Relaxed surfaces of AsP3S6 (P-1)

Miller indices refer to the conventional cell with roughly a = 10.9 Å, b = 9.3 Å, c = 4.2 Å, alpha = 90.0°, beta = 89.6°, gamma = 90.0°. A slab's termination, or an adsorbate's site, needn't be the most stable one. Unless it was free, the lattice is the bulk crystal's, which may come from another functional.

A (010) slab (4 As, 12 P and 24 S atoms), relaxed in r2SCAN+rVV10:
40
Lattice="4.1884 0 0 0.0157 10.8813 0 0 0 30.6033" pbc="T T F"
S 3.805 3.673 6.695
S 3.904 9.709 6.781
P 2.482 5.168 7.388
P 2.539 8.23 7.444
S 1.616 1.185 7.624
S 3.704 6.683 8.341
P 0.465 10.568 8.592
As 0.323 2.764 8.657
S 1.821 4.361 9.248
S 1.812 9.072 9.281
S 2.349 1.756 11.583
S 2.347 6.482 11.676
P 3.695 0.263 12.275
As 3.851 8.065 12.28
S 0.466 4.155 12.551
S 2.551 9.655 13.288
P 1.636 2.601 13.43
P 1.692 5.648 13.527
S 0.255 1.135 14.075
S 0.365 7.141 14.244
S 3.988 3.835 16.359
S 4.097 9.84 16.529
P 2.66 5.327 17.076
P 2.716 8.374 17.174
S 1.801 1.32 17.315
S 3.886 6.82 18.052
As 0.501 2.91 18.324
P 0.657 10.712 18.328
S 2.005 4.493 18.927
S 2.003 9.219 19.02
S 2.54 1.903 21.322
S 2.531 6.614 21.355
As 4.029 8.211 21.946
P 3.887 0.407 22.012
S 0.648 4.292 22.262
S 2.736 9.79 22.979
P 1.813 2.745 23.159
P 1.87 5.807 23.215
S 0.448 1.266 23.822
S 0.547 7.302 23.908

A (010) slab (6 As, 18 P and 36 S atoms), relaxed in r2SCAN+rVV10 with the first 22 atoms held:
60
Lattice="4.1884 0 0 0.0157 10.8813 0 0 0 39.9344" pbc="T T F"
S 0.304 7.091 14.332
S 4.048 3.884 16.271
S 4.167 9.816 16.463
P 2.71 5.351 17.003
P 2.766 8.387 17.124
S 1.832 1.329 17.204
S 3.913 6.83 18
As 0.546 2.92 18.202
P 0.708 10.731 18.227
S 2.065 4.47 18.815
S 2.071 9.27 18.938
S 2.429 1.799 20.996
S 2.435 6.599 21.12
P 3.792 0.338 21.707
As 3.954 8.149 21.733
S 0.587 4.239 21.934
S 2.668 9.74 22.731
P 1.735 2.682 22.81
P 1.79 5.718 22.932
S 0.333 1.253 23.471
S 0.452 7.185 23.663
S 0.008 3.978 25.602
S 3.799 3.691 6.732
S 3.892 9.718 6.826
P 2.475 5.184 7.43
P 2.526 8.242 7.496
S 1.605 1.197 7.659
S 3.692 6.696 8.395
P 0.454 10.584 8.633
As 0.313 2.777 8.692
S 1.812 4.372 9.285
S 1.801 9.09 9.332
S 2.277 1.717 11.571
S 2.292 6.487 11.732
P 3.623 0.235 12.289
As 3.803 8.048 12.371
S 0.412 4.147 12.537
S 2.487 9.645 13.342
P 1.576 2.586 13.409
P 1.633 5.616 13.56
S 0.186 1.138 14.069
S 0.126 9.931 25.865
P 2.868 5.453 26.374
P 2.925 8.483 26.525
S 2.013 1.424 26.592
S 4.089 6.922 27.398
As 0.697 3.021 27.564
P 0.877 10.834 27.646
S 2.208 4.582 28.203
S 2.223 9.352 28.364
S 2.699 1.979 30.603
S 2.688 6.697 30.649
As 4.187 8.292 31.242
P 4.046 0.485 31.302
S 0.808 4.373 31.54
S 2.895 9.872 32.276
P 1.974 2.827 32.438
P 2.025 5.885 32.505
S 0.608 1.351 33.108
S 0.701 7.378 33.202

A (010) slab (6 As, 18 P and 36 S atoms), relaxed in r2SCAN+rVV10 with the first 20 atoms held:
60
Lattice="4.1884 0 0 0.0157 10.8813 0 0 0 39.8153" pbc="T T F"
S 2.281 1.705 16.271
S 2.287 6.505 16.395
P 3.644 0.244 16.982
As 3.806 8.055 17.008
S 0.439 4.145 17.209
S 2.52 9.646 18.006
P 1.586 2.588 18.085
P 1.642 5.624 18.207
S 0.185 1.159 18.746
S 0.304 7.091 18.938
S 4.048 3.884 20.877
S 4.167 9.816 21.069
P 2.71 5.351 21.609
P 2.766 8.387 21.73
S 1.832 1.329 21.81
S 3.913 6.83 22.607
As 0.546 2.92 22.808
P 0.708 10.731 22.833
S 2.065 4.47 23.421
S 2.071 9.27 23.544
S 2.183 1.66 6.634
S 2.18 6.372 6.638
P 3.523 0.174 7.323
As 3.666 7.969 7.283
S 0.3 4.046 7.555
S 2.38 9.549 8.321
P 1.467 2.506 8.469
P 1.526 5.542 8.495
S 0.09 1.038 9.123
S 0.198 7.036 9.225
S 3.822 3.735 11.377
S 3.929 9.729 11.56
P 2.495 5.225 12.097
P 2.546 8.269 12.212
S 1.635 1.215 12.34
S 3.715 6.714 13.088
As 0.332 2.807 13.341
P 0.489 10.611 13.356
S 1.838 4.388 13.945
S 1.835 9.119 14.057
S 2.518 1.856 25.759
S 2.515 6.588 25.87
P 3.863 0.364 26.46
As 4.02 8.169 26.474
S 0.637 4.261 26.728
S 2.717 9.76 27.475
P 1.806 2.706 27.603
P 1.857 5.75 27.719
S 0.423 1.246 28.255
S 0.53 7.24 28.438
S 4.154 3.939 30.591
S 0.074 9.937 30.692
P 2.826 5.433 31.32
P 2.885 8.469 31.347
S 1.972 1.427 31.495
S 4.052 6.929 32.26
As 0.686 3.006 32.532
P 0.83 10.801 32.492
S 2.172 4.603 33.177
S 2.169 9.315 33.181
